Relaxed structures from a DFT study of interstitial Mo at the Frank partial of interstitial type in Si (Fd-3m)

They can include metastable forms and reference structures, such as a clean host or a free molecule. Learned potentials proposed many of the starting structures, and made any amorphous part.

The defect in the dipole's cell (MoSi624, charge +1, net moment 1 μB), relaxed in r2SCAN:
625
Lattice="20.0514 -20.3168 -0.0005 20.2121 20.3168 -0.0013 0 0 15.3992" pbc="T T T"
Si 25.357 -12.401 0.018
Si 18.651 -9.757 0.016
Si 14.128 -9.145 0
Si 20.899 -9.013 0.036
Si 14.138 -6.758 0.039
Si 25.56 6.81 0.017
Si 18.799 9.019 0.036
Si 21.047 9.771 0.013
Si 14.336 12.396 0.023
Si 25.371 -10.059 0.054
Si 27.655 -9.537 0.098
Si 27.651 -7.158 0.108
Si 20.92 -6.663 0.075
Si 29.925 -6.62 0.105
Si 23.199 -5.98 0.094
Si 16.373 -5.892 0.064
Si 29.956 -4.244 0.113
Si 23.236 -3.605 0.133
Si 16.383 -3.514 0.114
Si 11.799 -2.807 0.117
Si 18.66 -2.738 0.123
Si 21.036 2.748 0.12
Si 27.963 2.916 0.088
Si 23.314 3.53 0.108
Si 16.454 3.602 0.135
Si 23.332 5.914 0.059
Si 16.497 5.978 0.096
Si 9.778 6.555 0.129
Si 18.776 6.668 0.073
Si 12.044 7.133 0.115
Si 12.041 9.512 0.098
Si 14.323 10.051 0.057
Si 25.521 -2.901 0.152
Si 25.43 -0.479 0.243
Si 18.707 -0.366 0.187
Si 20.981 0.375 0.186
Si 14.167 2.892 0.164
Si 9.758 4.16 0.174
Si 14.174 0.472 0.276
Si 11.912 -0.293 0.424
Si 27.617 0.378 0.383
Si 8.293 -1.336 1.471
Si 31.307 1.387 1.455
Si 6.005 -1.134 1.598
Si 33.666 -1.116 1.686
Si 5.948 1.126 1.657
Si 33.608 1.15 1.68
Si 3.837 1.955 1.743
Si 37.802 1.983 1.746
Si 22.076 18.349 1.736
Si 19.737 -19.147 1.759
Si 17.561 -15.992 1.842
Si 6.382 -4.761 1.839
Si 8.501 -3.63 1.839
Si 35.793 -1.939 1.763
Si 31.215 3.722 1.794
Si 33.342 4.822 1.835
Si 22.126 16.008 1.836
Si 19.927 19.158 1.759
Si 24.117 -16.063 1.871
Si 19.756 -15.202 1.858
Si 26.442 -13.257 1.943
Si 13.095 -13.171 1.862
Si 19.755 -12.872 1.898
Si 15.279 -12.215 1.886
Si 21.991 -12.147 1.919
Si 15.28 -9.859 1.923
Si 10.817 -9.55 1.886
Si 17.508 -9.013 1.944
Si 10.857 -7.176 1.884
Si 33.326 -4.737 1.907
Si 35.617 -4.247 1.874
Si 6.361 4.736 1.898
Si 26.74 6.1 1.935
Si 28.859 7.257 1.867
Si 22.196 9.032 1.941
Si 28.891 9.63 1.881
Si 24.422 9.893 1.918
Si 17.704 12.152 1.919
Si 24.43 12.251 1.884
Si 19.937 12.883 1.896
Si 26.612 13.23 1.863
Si 13.249 13.252 1.95
Si 19.932 15.215 1.856
Si 28.74 -10.45 2.027
Si 22.01 -9.812 1.959
Si 24.287 -9.191 1.981
Si 31.003 -7.516 2.035
Si 24.305 -6.828 2.015
Si 17.521 -6.652 1.985
Si 26.59 -6.219 2.037
Si 12.981 -6.02 1.968
Si 19.782 -5.884 2.004
Si 12.967 -3.587 2.033
Si 19.811 -3.52 2.044
Si 15.229 -2.733 2.047
Si 24.472 2.737 2.034
Si 19.887 3.528 2.042
Si 26.713 3.652 1.991
Si 19.919 5.892 2.001
Si 13.11 6.201 2.044
Si 22.181 6.67 1.979
Si 15.39 6.823 2.018
Si 8.695 7.488 2.039
Si 15.411 9.187 1.984
Si 17.685 9.816 1.958
Si 10.958 10.425 2.027
Si 26.619 -3.809 2.071
Si 28.953 -3.326 2.078
Si 22.098 -2.796 2.063
Si 22.117 -0.418 2.121
Si 17.57 0.422 2.12
Si 17.598 2.797 2.063
Si 10.792 3.154 2.134
Si 13.072 3.796 2.079
Si 15.303 -0.339 2.174
Si 24.382 0.337 2.175
Mo 28.877 1.4 2.298
Si 10.874 0.718 2.424
Si 28.92 -1.026 2.602
Si 8.821 -0.067 3.334
Si 5.026 -1.924 3.545
Si 30.844 0.254 3.512
Si 32.443 -1.554 3.605
Si 7.148 1.596 3.576
Si 34.636 1.957 3.595
Si 20.75 -18.342 3.687
Si 2.87 -1.158 3.65
Si 36.821 -1.14 3.673
Si 2.836 1.154 3.667
Si 36.792 1.174 3.656
Si 18.91 18.355 3.685
Si 20.83 -16.001 3.779
Si 23.048 -15.265 3.798
Si 16.472 -15.221 3.773
Si 23.079 -12.952 3.841
Si 16.434 -12.899 3.81
Si 18.647 -12.098 3.827
Si 11.967 -10.196 3.814
Si 9.708 -6.531 3.801
Si 5.178 -4.212 3.755
Si 9.726 -4.142 3.787
Si 32.241 -3.867 3.829
Si 7.444 3.879 3.82
Si 29.999 4.259 3.758
Si 34.512 4.25 3.763
Si 30.021 6.638 3.785
Si 32.152 7.764 3.794
Si 25.586 9.184 3.843
Si 27.741 10.262 3.811
Si 21.05 12.111 3.824
Si 27.784 12.626 3.793
Si 23.261 12.922 3.805
Si 16.613 12.956 3.841
Si 23.223 15.244 3.766
Si 16.639 15.271 3.8
Si 18.854 16.011 3.776
Si 25.358 -12.398 3.868
Si 25.372 -10.056 3.906
Si 18.649 -9.759 3.867
Si 27.657 -9.531 3.949
Si 14.128 -9.145 3.852
Si 20.897 -9.017 3.887
Si 14.139 -6.758 3.89
Si 20.917 -6.67 3.925
Si 23.194 -5.993 3.945
Si 16.373 -5.892 3.914
Si 27.913 3.008 3.925
Si 23.337 5.91 3.904
Si 16.497 5.978 3.946
Si 18.776 6.668 3.923
Si 25.573 6.785 3.875
Si 18.799 9.019 3.885
Si 21.047 9.77 3.863
Si 14.322 10.051 3.907
Si 14.335 12.395 3.873
Si 27.653 -7.15 3.965
Si 29.925 -6.6 3.985
Si 29.942 -4.215 4.045
Si 23.232 -3.625 3.98
Si 16.384 -3.514 3.965
Si 25.515 -2.931 4.012
Si 11.799 -2.808 3.968
Si 18.662 -2.738 3.974
Si 18.709 -0.367 4.038
Si 20.985 0.374 4.037
Si 21.043 2.746 3.969
Si 14.167 2.892 4.014
Si 23.324 3.529 3.954
Si 16.454 3.602 3.985
Si 9.757 4.16 4.024
Si 9.778 6.556 3.979
Si 12.043 7.133 3.966
Si 12.04 9.513 3.95
Si 25.524 -0.534 4.103
Si 14.173 0.472 4.126
Si 11.911 -0.294 4.274
Si 27.823 0.035 4.287
Si 8.292 -1.336 5.321
Si 6.004 -1.134 5.447
Si 33.693 -1.106 5.528
Si 5.946 1.127 5.506
Si 33.738 1.158 5.53
Si 31.478 1.431 5.467
Si 19.734 -19.146 5.606
Si 35.809 -1.947 5.589
Si 3.835 1.955 5.593
Si 37.798 1.983 5.595
Si 22.074 18.35 5.584
Si 19.925 19.159 5.604
Si 24.117 -16.063 5.721
Si 17.562 -15.991 5.693
Si 19.757 -15.203 5.708
Si 13.092 -13.18 5.722
Si 19.756 -12.872 5.749
Si 15.275 -12.216 5.74
Si 10.813 -9.56 5.739
Si 10.856 -7.183 5.736
Si 6.382 -4.761 5.689
Si 35.622 -4.25 5.724
Si 8.501 -3.63 5.688
Si 31.183 3.714 5.693
Si 6.361 4.736 5.748
Si 33.311 4.815 5.693
Si 28.849 7.223 5.731
Si 28.891 9.606 5.733
Si 24.431 12.248 5.731
Si 19.937 12.883 5.745
Si 26.611 13.23 5.713
Si 19.932 15.214 5.704
Si 22.125 16.009 5.684
Si 26.442 -13.256 5.793
Si 21.991 -12.147 5.769
Si 15.279 -9.861 5.775
Si 22.011 -9.812 5.809
Si 24.287 -9.19 5.834
Si 17.507 -9.013 5.796
Si 17.521 -6.652 5.836
Si 12.979 -6.024 5.819
Si 33.327 -4.729 5.758
Si 19.921 5.891 5.849
Si 26.735 6.045 5.801
Si 22.185 6.667 5.827
Si 22.198 9.03 5.789
Si 15.411 9.187 5.833
Si 17.685 9.817 5.807
Si 24.425 9.889 5.766
Si 17.704 12.153 5.768
Si 13.249 13.257 5.795
Si 28.741 -10.448 5.878
Si 31.005 -7.517 5.897
Si 24.307 -6.828 5.868
Si 26.589 -6.214 5.895
Si 19.784 -5.883 5.854
Si 26.624 -3.808 5.931
Si 12.967 -3.589 5.883
Si 19.815 -3.519 5.894
Si 22.105 -2.796 5.909
Si 15.228 -2.735 5.896
Si 24.478 2.729 5.879
Si 17.599 2.797 5.911
Si 19.889 3.528 5.89
Si 26.737 3.59 5.894
Si 13.072 3.796 5.929
Si 13.11 6.201 5.894
Si 15.389 6.823 5.867
Si 8.695 7.49 5.889
Si 10.959 10.425 5.881
Si 28.907 -3.183 6.002
Si 22.14 -0.419 5.959
Si 15.303 -0.34 6.023
Si 24.418 0.332 6.003
Si 17.57 0.421 5.969
Si 10.792 3.154 5.984
Si 28.84 -0.763 6.326
Si 10.872 0.718 6.274
Si 8.818 -0.066 7.184
Si 30.862 0.083 7.246
Si 5.024 -1.922 7.394
Si 7.143 1.596 7.427
Si 20.746 -18.343 7.539
Si 32.529 -1.585 7.466
Si 2.867 -1.157 7.499
Si 36.817 -1.143 7.519
Si 2.833 1.155 7.517
Si 36.828 1.171 7.529
Si 34.686 1.955 7.469
Si 18.907 18.353 7.53
Si 20.831 -16.001 7.628
Si 23.048 -15.265 7.649
Si 16.469 -15.218 7.621
Si 9.707 -6.531 7.65
Si 5.176 -4.211 7.603
Si 9.725 -4.142 7.636
Si 29.961 4.193 7.644
Si 34.511 4.246 7.61
Si 32.127 7.737 7.648
Si 27.785 12.623 7.64
Si 23.223 15.243 7.613
Si 18.857 16.011 7.626
Si 23.079 -12.952 7.691
Si 16.438 -12.897 7.661
Si 25.359 -12.398 7.719
Si 18.65 -12.095 7.677
Si 11.958 -10.217 7.667
Si 18.653 -9.755 7.717
Si 14.12 -9.155 7.703
Si 20.901 -9.01 7.737
Si 14.135 -6.765 7.74
Si 32.244 -3.876 7.681
Si 7.444 3.879 7.669
Si 29.989 6.58 7.655
Si 25.571 6.785 7.726
Si 18.8 9.018 7.733
Si 25.585 9.181 7.691
Si 21.048 9.769 7.71
Si 27.742 10.258 7.66
Si 21.05 12.111 7.672
Si 14.335 12.398 7.721
Si 23.261 12.922 7.651
Si 16.613 12.956 7.691
Si 16.642 15.271 7.652
Si 25.373 -10.056 7.756
Si 27.658 -9.53 7.8
Si 27.655 -7.149 7.817
Si 20.924 -6.66 7.775
Si 29.922 -6.581 7.835
Si 23.203 -5.975 7.795
Si 16.371 -5.896 7.764
Si 23.245 -3.599 7.834
Si 16.383 -3.516 7.814
Si 11.798 -2.808 7.817
Si 18.662 -2.739 7.822
Si 21.045 2.746 7.816
Si 27.916 2.812 7.825
Si 23.327 3.524 7.802
Si 16.455 3.602 7.833
Si 23.337 5.907 7.753
Si 16.498 5.977 7.794
Si 9.778 6.556 7.829
Si 18.777 6.667 7.77
Si 12.043 7.133 7.817
Si 12.041 9.512 7.802
Si 14.323 10.053 7.756
Si 29.937 -4.19 7.885
Si 25.532 -2.894 7.863
Si 18.716 -0.367 7.882
Si 20.996 0.373 7.877
Si 14.167 2.891 7.862
Si 9.757 4.16 7.874
Si 25.528 -0.472 7.972
Si 14.172 0.471 7.974
Si 11.91 -0.295 8.123
Si 27.79 0.29 8.146
Si 8.288 -1.335 9.171
Si 31.381 1.361 9.224
Si 6 -1.134 9.298
Si 33.668 1.152 9.345
Si 33.735 -1.11 9.389
Si 5.94 1.127 9.358
Si 3.828 1.954 9.446
Si 22.071 18.349 9.432
Si 19.748 -19.148 9.468
Si 17.563 -15.992 9.539
Si 6.38 -4.76 9.536
Si 8.499 -3.629 9.537
Si 35.84 -1.947 9.456
Si 37.818 1.983 9.463
Si 31.193 3.665 9.537
Si 33.31 4.796 9.544
Si 22.127 16.008 9.533
Si 19.921 19.158 9.454
Si 24.116 -16.064 9.571
Si 19.757 -15.202 9.556
Si 26.442 -13.257 9.643
Si 13.086 -13.194 9.568
Si 19.759 -12.871 9.598
Si 15.27 -12.223 9.588
Si 21.992 -12.145 9.619
Si 15.277 -9.866 9.624
Si 10.81 -9.561 9.589
Si 17.505 -9.015 9.644
Si 10.856 -7.184 9.585
Si 33.329 -4.736 9.605
Si 35.623 -4.248 9.574
Si 6.361 4.736 9.598
Si 28.838 7.231 9.585
Si 22.197 9.03 9.637
Si 28.887 9.608 9.586
Si 24.423 9.892 9.612
Si 17.706 12.151 9.617
Si 24.43 12.25 9.579
Si 19.938 12.882 9.594
Si 26.61 13.232 9.559
Si 13.252 13.254 9.647
Si 19.935 15.214 9.554
Si 28.742 -10.449 9.728
Si 22.012 -9.811 9.659
Si 24.288 -9.187 9.682
Si 31.004 -7.509 9.742
Si 24.308 -6.824 9.717
Si 17.52 -6.654 9.685
Si 26.588 -6.209 9.742
Si 12.978 -6.025 9.668
Si 19.783 -5.882 9.703
Si 12.966 -3.59 9.732
Si 19.813 -3.519 9.744
Si 15.228 -2.735 9.745
Si 24.474 2.745 9.741
Si 19.891 3.528 9.738
Si 26.732 3.609 9.73
Si 19.92 5.892 9.697
Si 26.724 6.051 9.659
Si 13.112 6.198 9.742
Si 22.183 6.667 9.675
Si 15.391 6.822 9.716
Si 8.695 7.489 9.739
Si 15.412 9.186 9.681
Si 17.687 9.816 9.656
Si 10.958 10.43 9.73
Si 26.623 -3.801 9.779
Si 28.901 -3.161 9.837
Si 22.101 -2.79 9.76
Si 22.125 -0.414 9.815
Si 17.57 0.421 9.812
Si 17.6 2.797 9.76
Si 10.792 3.153 9.832
Si 13.072 3.793 9.778
Si 15.303 -0.34 9.869
Si 24.391 0.349 9.863
Si 10.873 0.717 10.123
Si 28.809 -0.722 10.152
Si 8.82 -0.067 11.032
Si 30.848 0.077 11.077
Si 5.019 -1.923 11.245
Si 32.525 -1.586 11.301
Si 7.146 1.596 11.274
Si 34.637 1.943 11.293
Si 20.745 -18.344 11.402
Si 2.861 -1.159 11.352
Si 36.835 -1.142 11.381
Si 2.832 1.153 11.376
Si 36.793 1.171 11.369
Si 18.92 18.353 11.39
Si 20.83 -16.002 11.477
Si 23.047 -15.265 11.498
Si 16.473 -15.223 11.469
Si 23.079 -12.952 11.541
Si 16.437 -12.901 11.507
Si 18.649 -12.096 11.525
Si 11.958 -10.218 11.513
Si 9.706 -6.527 11.498
Si 5.176 -4.211 11.453
Si 9.725 -4.14 11.484
Si 32.245 -3.876 11.526
Si 7.444 3.879 11.519
Si 29.966 4.184 11.477
Si 34.517 4.238 11.456
Si 29.993 6.576 11.495
Si 32.127 7.736 11.492
Si 25.58 9.193 11.541
Si 27.736 10.271 11.506
Si 21.05 12.111 11.523
Si 27.782 12.632 11.488
Si 23.26 12.923 11.501
Si 16.616 12.954 11.541
Si 23.222 15.244 11.464
Si 16.646 15.268 11.498
Si 18.859 16.01 11.476
Si 25.359 -12.398 11.568
Si 25.373 -10.055 11.605
Si 18.652 -9.756 11.565
Si 27.658 -9.529 11.648
Si 14.12 -9.156 11.55
Si 20.9 -9.011 11.586
Si 14.135 -6.765 11.589
Si 20.922 -6.66 11.624
Si 23.201 -5.975 11.644
Si 16.37 -5.896 11.613
Si 23.331 5.916 11.606
Si 16.498 5.978 11.644
Si 18.777 6.667 11.621
Si 25.56 6.801 11.572
Si 18.8 9.019 11.584
Si 12.044 9.506 11.645
Si 21.047 9.769 11.561
Si 14.325 10.048 11.605
Si 14.34 12.391 11.568
Si 27.654 -7.148 11.663
Si 29.918 -6.57 11.676
Si 29.934 -4.17 11.723
Si 23.241 -3.599 11.683
Si 16.382 -3.517 11.663
Si 25.526 -2.893 11.709
Si 11.798 -2.807 11.666
Si 18.66 -2.738 11.672
Si 18.702 -0.366 11.731
Si 20.972 0.378 11.724
Si 21.04 2.75 11.67
Si 27.904 2.826 11.668
Si 14.168 2.891 11.712
Si 23.32 3.535 11.657
Si 16.454 3.602 11.683
Si 9.757 4.159 11.724
Si 9.778 6.554 11.678
Si 12.045 7.128 11.663
Si 25.51 -0.47 11.82
Si 14.175 0.472 11.824
Si 11.913 -0.294 11.972
Si 27.765 0.3 11.996
Si 8.29 -1.335 13.019
Si 6.002 -1.134 13.146
Si 31.357 1.361 13.061
Si 33.72 -1.113 13.231
Si 5.949 1.126 13.207
Si 33.646 1.151 13.195
Si 19.719 -19.148 13.322
Si 35.829 -1.946 13.304
Si 3.839 1.954 13.295
Si 37.778 1.979 13.314
Si 22.071 18.35 13.29
Si 19.921 19.158 13.316
Si 24.116 -16.064 13.42
Si 17.563 -15.994 13.389
Si 19.758 -15.204 13.406
Si 13.092 -13.189 13.41
Si 19.756 -12.873 13.447
Si 15.274 -12.221 13.434
Si 10.811 -9.555 13.434
Si 10.856 -7.179 13.432
Si 6.381 -4.758 13.388
Si 33.338 -4.744 13.443
Si 35.627 -4.25 13.42
Si 8.5 -3.628 13.387
Si 31.202 3.675 13.37
Si 6.361 4.735 13.447
Si 33.319 4.801 13.384
Si 28.84 7.247 13.418
Si 28.886 9.621 13.426
Si 24.428 12.255 13.43
Si 19.938 12.883 13.446
Si 26.61 13.234 13.41
Si 19.932 15.214 13.406
Si 22.125 16.008 13.385
Si 26.442 -13.258 13.492
Si 21.99 -12.148 13.468
Si 15.278 -9.864 13.471
Si 22.01 -9.813 13.508
Si 24.286 -9.19 13.531
Si 17.506 -9.014 13.493
Si 17.52 -6.653 13.534
Si 12.979 -6.022 13.516
Si 26.722 6.075 13.499
Si 22.18 6.67 13.529
Si 22.195 9.032 13.49
Si 15.412 9.186 13.533
Si 17.686 9.816 13.508
Si 24.419 9.898 13.462
Si 17.705 12.152 13.469
Si 13.255 13.247 13.492
Si 28.741 -10.451 13.575
Si 31.009 -7.527 13.57
Si 24.304 -6.827 13.565
Si 26.585 -6.215 13.59
Si 19.782 -5.883 13.552
Si 26.617 -3.809 13.622
Si 12.966 -3.588 13.581
Si 19.81 -3.52 13.593
Si 22.097 -2.791 13.609
Si 15.228 -2.734 13.595
Si 17.597 2.797 13.611
Si 24.473 2.751 13.593
Si 19.885 3.529 13.59
Si 26.731 3.64 13.565
Si 13.072 3.795 13.628
Si 19.918 5.892 13.55
Si 13.111 6.2 13.593
Si 15.391 6.823 13.567
Si 8.695 7.487 13.588
Si 10.96 10.418 13.569
Si 28.892 -3.165 13.678
Si 22.097 -0.414 13.655
Si 15.303 -0.34 13.722
Si 17.569 0.422 13.667
Si 24.349 0.353 13.691
Si 10.792 3.153 13.683
Si 28.759 -0.72 14.034
Si 10.875 0.717 13.972
Si 8.822 -0.069 14.882
Si 30.825 0.044 14.9
Si 5.027 -1.924 15.095
Si 32.508 -1.604 15.14
Si 7.15 1.595 15.126
Si 20.75 -18.344 15.239
Si 2.871 -1.159 15.202
Si 36.809 -1.143 15.238
Si 2.836 1.154 15.218
Si 36.759 1.171 15.233
Si 34.592 1.944 15.158
Si 18.902 18.356 15.246
Si 20.83 -16.002 15.328
Si 23.047 -15.266 15.348
Si 16.476 -15.222 15.318
Si 9.707 -6.528 15.347
Si 5.178 -4.212 15.305
Si 9.725 -4.14 15.335
Si 34.519 4.243 15.3
Si 30.002 4.273 15.297
Si 30.019 6.64 15.327
Si 32.15 7.766 15.335
Si 27.783 12.632 15.339
Si 23.223 15.244 15.315
Si 18.854 16.012 15.328
Si 23.078 -12.954 15.39
Si 16.436 -12.9 15.356
Si 18.648 -12.097 15.375
Si 11.968 -10.196 15.36
Si 32.257 -3.898 15.366
Si 7.444 3.879 15.369
Si 25.579 9.2 15.391
Si 27.739 10.269 15.354
Si 21.05 12.111 15.374
Si 23.261 12.922 15.354
Si 16.613 12.957 15.393
Si 16.64 15.272 15.351
